Relaxed structures from a DFT study of Cl substituting for Ru at the Σ5 (210)[001] symmetric tilt grain boundary in CsCl-type RuAl

They can include metastable forms and reference structures, such as a clean host or a free molecule. Learned potentials proposed many of the starting structures, and made any amorphous part.

A slab (Al102ClRu101, net moment 1.7 μB), relaxed in r2SCAN with the first 36 atoms held:
204
Lattice="8.9491 0 0 0 13.3405 0 0 0 34.93" pbc="T T F"
Al 1.495 3.651 14.6
Al 4.478 3.651 14.6
Al 7.461 3.651 14.6
Ru 0.003 8.196 14.879
Ru 2.986 8.196 14.879
Ru 5.969 8.196 14.879
Ru 0.003 1.522 14.97
Ru 2.986 1.522 14.97
Ru 5.969 1.522 14.97
Al 1.495 12.817 15.51
Al 4.478 12.817 15.51
Al 7.461 12.817 15.51
Ru 1.495 6.225 15.707
Ru 4.478 6.225 15.707
Ru 7.461 6.225 15.707
Ru 0.003 10.901 16.637
Ru 2.986 10.901 16.637
Ru 5.969 10.901 16.637
Al 1.495 8.833 16.731
Al 4.478 8.833 16.731
Al 7.461 8.833 16.731
Al 1.495 2.046 16.805
Al 4.478 2.046 16.805
Al 7.461 2.046 16.805
Ru 0.003 4.036 16.999
Ru 2.986 4.036 16.999
Ru 5.969 4.036 16.999
Al 1.495 5.83 18.106
Al 4.478 5.83 18.106
Al 7.461 5.83 18.106
Al 1.495 12.474 18.094
Al 4.478 12.474 18.094
Al 7.461 12.474 18.094
Ru 0.003 7.904 18.471
Ru 2.986 7.904 18.471
Ru 5.969 7.904 18.471
Al 1.494 0.699 6.539
Al 4.478 0.699 6.539
Al 7.461 0.699 6.539
Al 1.495 7.336 6.501
Al 4.478 7.336 6.501
Al 7.461 7.336 6.501
Ru 0.003 5.449 7.019
Ru 2.986 5.449 7.019
Ru 5.969 5.449 7.019
Ru 0.003 12.149 7.021
Ru 2.986 12.149 7.021
Ru 5.969 12.149 7.021
Al 1.495 3.527 7.738
Al 4.478 3.527 7.738
Al 7.461 3.527 7.738
Al 1.495 10.203 7.706
Al 4.478 10.203 7.706
Al 7.461 10.203 7.706
Ru 0.003 1.567 8.327
Ru 2.986 1.567 8.327
Ru 5.969 1.567 8.327
Ru 0.003 8.224 8.272
Ru 2.986 8.224 8.272
Ru 5.969 8.224 8.272
Al 1.495 6.177 9.002
Al 4.478 6.177 9.002
Al 7.461 6.177 9.002
Al 1.495 12.86 9.025
Al 4.478 12.86 9.025
Al 7.461 12.86 9.025
Ru 0.003 4.186 9.704
Ru 2.986 4.186 9.704
Ru 5.969 4.186 9.704
Ru 0.003 10.868 9.674
Ru 2.986 10.868 9.674
Ru 5.969 10.868 9.674
Al 1.495 8.877 10.322
Al 4.478 8.877 10.322
Al 7.461 8.877 10.322
Al 1.495 2.233 10.421
Al 4.478 2.233 10.421
Al 7.461 2.233 10.421
Ru 0.004 0.225 10.999
Ru 2.986 0.225 10.999
Ru 5.97 0.225 10.999
Ru 0.004 6.862 10.974
Ru 2.987 6.862 10.974
Ru 5.97 6.862 10.974
Al 1.495 11.549 11.64
Al 4.478 11.549 11.64
Al 7.461 11.549 11.64
Al 1.495 4.878 11.65
Al 4.478 4.877 11.65
Al 7.461 4.878 11.65
Ru 0.004 9.56 12.335
Ru 2.987 9.561 12.336
Ru 5.97 9.561 12.336
Ru 0.004 2.963 12.469
Ru 2.987 2.963 12.469
Ru 5.97 2.963 12.469
Al 1.495 7.555 12.891
Al 4.478 7.555 12.891
Al 7.461 7.555 12.891
Al 1.495 0.892 12.957
Al 4.478 0.892 12.957
Al 7.461 0.892 12.957
Ru 0.003 12.207 13.645
Ru 2.986 12.207 13.644
Ru 5.969 12.207 13.644
Ru 0.004 5.592 13.73
Ru 2.986 5.592 13.73
Ru 5.97 5.592 13.73
Al 1.495 10.282 14.361
Al 4.478 10.282 14.361
Al 7.461 10.282 14.361
Ru 0.003 1.188 18.533
Ru 2.986 1.188 18.534
Ru 5.969 1.187 18.534
Al 1.493 3.237 19.2
Al 4.479 3.238 19.201
Al 7.46 3.237 19.202
Al 1.493 9.867 19.25
Al 7.463 9.866 19.25
Al 4.478 9.864 19.251
Ru 0.003 5.188 19.942
Ru 2.985 5.188 19.944
Ru 5.971 5.188 19.946
Ru 0.004 11.819 19.919
Ru 2.987 11.816 19.918
Ru 5.969 11.815 19.916
Al 1.493 0.506 20.578
Al 4.477 0.506 20.579
Al 7.46 0.507 20.577
Al 1.494 7.208 20.561
Al 4.479 7.208 20.561
Al 7.464 7.209 20.56
Ru 0.003 2.503 21.194
Ru 2.984 2.506 21.193
Ru 5.97 2.505 21.199
Ru 0.005 9.168 21.224
Ru 2.984 9.168 21.221
Ru 5.972 9.169 21.222
Al 1.481 4.485 21.921
Al 4.478 4.487 21.912
Al 7.476 4.483 21.926
Al 1.493 11.146 21.941
Al 4.478 11.147 21.94
Al 7.461 11.145 21.94
Ru 0.006 6.517 22.574
Ru 2.984 6.514 22.568
Ru 5.978 6.513 22.57
Ru 0.001 13.146 22.563
Ru 2.981 13.149 22.564
Ru 5.97 13.149 22.56
Al 1.491 1.824 23.196
Al 4.465 1.814 23.198
Al 7.469 1.824 23.2
Al 1.489 8.493 23.229
Al 4.48 8.497 23.202
Al 7.469 8.497 23.221
Ru 0.009 3.811 23.93
Ru 2.978 3.814 23.874
Ru 5.973 3.816 23.882
Ru 2.987 10.447 23.925
Ru 0.001 10.456 23.934
Ru 5.97 10.455 23.931
Al 1.492 5.832 24.511
Al 4.488 5.829 24.484
Al 7.477 5.821 24.51
Al 1.5 12.455 24.559
Al 4.471 12.481 24.557
Al 7.453 12.472 24.562
Ru 0.017 1.113 25.237
Ru 2.947 1.13 25.223
Ru 5.966 1.13 25.177
Ru 3.01 7.803 25.348
Ru 5.968 7.8 25.34
Ru 8.944 7.784 25.374
Al 4.454 3.082 25.798
Al 1.492 3.094 25.887
Al 7.474 3.053 25.853
Al 1.48 9.845 25.909
Al 4.491 9.866 25.903
Al 7.467 9.86 25.915
Ru 3.023 5.135 26.434
Ru 5.993 5.096 26.463
Ru 0.009 5.139 26.568
Ru 2.985 11.859 26.621
Ru 5.972 11.894 26.64
Ru 8.94 11.917 26.656
Al 4.447 0.509 27.143
Al 1.52 0.484 27.24
Al 7.405 0.589 27.188
Ru 1.589 7.119 27.331
Ru 4.521 7.095 27.318
Ru 7.344 7.095 27.321
Ru 5.855 2.545 27.82
Ru 3.003 2.63 27.93
Ru -0.001 9.088 27.873
Ru 3.016 9.144 27.875
Ru 5.959 9.167 27.891
Al 7.485 4.277 28.31
Al 1.599 4.635 28.356
Al 4.492 4.583 28.374
Al 1.481 11.042 28.404
Al 4.468 11.094 28.427
Al 7.483 11.058 28.424
Cl 1.617 1.254 29.415
